Relaxed structures: ZnTe/Cd0.75Mg0.25S0.5625Se0.4375 on Cd0.75Mg0.25S0.5625Se0.4375(001)

Each layer is strained to the substrate's lattice, and an alloy is one quasirandom cell.

Bulk ZnTe, strained in its (001) plane (ZnTe), relaxed in r2SCAN+rVV10:
{"group": "I-4m2", "cell": {"a": 4.188, "c": 6.264}, "sites": [["Te", "2d", 0, 0.5, 0.75], ["Zn", "2a", 0, 0, 0]]}

Bulk Cd0.75Mg0.25S0.5625Se0.4375, strained in its (001) plane (12 Cd, 4 Mg, 9 S and 7 Se atoms), relaxed in r2SCAN+rVV10:
32
Lattice="8.3764 0 0 0 8.3764 0 0 0 11.827" pbc="T T T"
Cd 0.008 4.239 0.849
Mg 4.165 4.257 0.848
Cd 0.083 8.316 0.758
Cd 4.121 8.324 0.752
S 6.221 4.22 2.2
S 2.1 0.024 2.301
S 2.145 4.153 2.253
Se 6.289 8.351 2.252
Mg 2.05 2.099 3.624
Cd 6.294 2.173 3.711
Cd 2.121 6.264 3.691
Cd 6.256 6.208 3.782
S 0.07 2.118 5.075
S 0.026 6.252 5.127
Se 4.098 2.129 5.185
S 4.161 6.275 5.229
Cd 0.006 0.008 6.519
Cd 0.073 4.174 6.593
Mg 4.111 4.264 6.62
Mg 4.176 8.336 6.555
Se 6.244 4.223 8.042
S 2.145 4.228 8.061
Se 2.136 8.336 8.08
Se 6.239 8.33 8.063
Cd 2.13 2.159 9.521
Cd 6.262 2.095 9.584
Cd 2.112 6.212 9.655
Cd 6.276 6.264 9.724
Se 0.028 2.116 11.104
S 0.031 6.25 11.118
Se 4.173 2.175 11.179
S 4.167 6.202 11.178

A superlattice of the two layers (18 Cd, 6 Mg, 15 S, 9 Se, 24 Te and 24 Zn atoms), relaxed in r2SCAN:
96
Lattice="8.3764 0 0 0 8.3764 0 0 0 36.5463" pbc="T T T"
Zn 0.013 0.017 0.708
Zn 0.031 4.174 0.735
Zn 4.173 4.239 0.793
Zn 4.181 8.323 0.772
Te 6.301 0.005 2.295
Te 6.303 4.188 2.304
Te 2.08 8.372 2.324
Te 2.085 4.196 2.353
Zn 2.091 2.087 3.892
Zn 6.288 2.094 3.871
Zn 2.073 6.294 3.906
Zn 6.303 6.287 3.865
Te 4.195 2.092 5.449
Te 4.198 6.286 5.439
Te 8.372 2.093 5.46
Te 8.366 6.284 5.475
Zn 8.374 0.005 7.039
Zn 4.19 4.192 7.016
Zn 8.374 4.184 7.038
Zn 4.191 8.374 7.02
Te 2.098 0.001 8.596
Te 6.278 0.002 8.6
Te 2.098 4.189 8.598
Te 6.277 4.188 8.602
Zn 2.092 2.094 10.172
Zn 6.279 2.092 10.172
Zn 2.091 6.285 10.17
Zn 6.281 6.286 10.17
Te 4.187 2.089 11.74
Te 8.372 2.088 11.744
Te 4.187 6.288 11.738
Te 8.373 6.289 11.743
Zn 4.188 -0.001 13.319
Zn 8.375 -0.001 13.33
Zn 4.195 4.189 13.298
Zn 8.369 4.189 13.305
Te 2.1 0 14.894
Te 2.096 4.186 14.854
Te 6.278 4.193 14.882
Te 6.274 8.373 14.899
Zn 2.109 2.111 16.446
Zn 2.114 6.262 16.439
Zn 6.261 2.099 16.459
Zn 6.256 6.28 16.476
Te 0.004 2.104 17.986
Te 4.178 2.175 18.027
Te 4.169 6.208 18.048
Te 0.012 6.27 17.989
Cd 4.112 0.013 19.763
Cd 0.007 4.189 19.842
Cd 0.071 8.374 19.799
Mg 4.173 4.178 19.926
S 6.235 4.192 21.246
S 2.097 0.052 21.342
S 2.134 4.131 21.292
Se 6.272 8.369 21.296
Mg 2.047 2.103 22.695
Cd 2.116 6.271 22.714
Cd 6.294 2.164 22.795
Cd 6.255 6.208 22.806
S 0.075 2.119 24.147
S 0.024 6.255 24.163
Se 4.091 2.113 24.253
S 4.158 6.255 24.26
Cd 0.01 0 25.584
Mg 4.181 8.303 25.598
Cd 0.07 4.188 25.655
Mg 4.113 4.255 25.671
S 2.152 4.229 27.114
Se 6.235 4.225 27.101
Se 2.149 8.33 27.135
Se 6.232 8.328 27.119
Cd 6.247 2.094 28.648
Cd 2.139 2.157 28.578
Cd 2.123 6.209 28.719
Cd 6.262 6.265 28.79
Se 0.028 2.119 30.153
S 0.031 6.252 30.169
Se 4.167 2.181 30.26
S 4.163 6.202 30.266
Cd 0.091 8.319 31.636
Cd 0.015 4.241 31.73
Cd 4.107 8.331 31.67
Mg 4.172 4.259 31.769
S 6.239 4.226 33.104
Se 6.302 8.347 33.135
S 2.081 0.032 33.217
S 2.138 4.163 33.164
Mg 2.031 2.113 34.531
Cd 6.336 2.163 34.598
Cd 2.093 6.272 34.62
Cd 6.287 6.222 34.685
S 0.073 2.113 36.033
Se 4.12 2.104 36.037
S 0.02 6.269 36.107
S 4.173 6.273 36.108
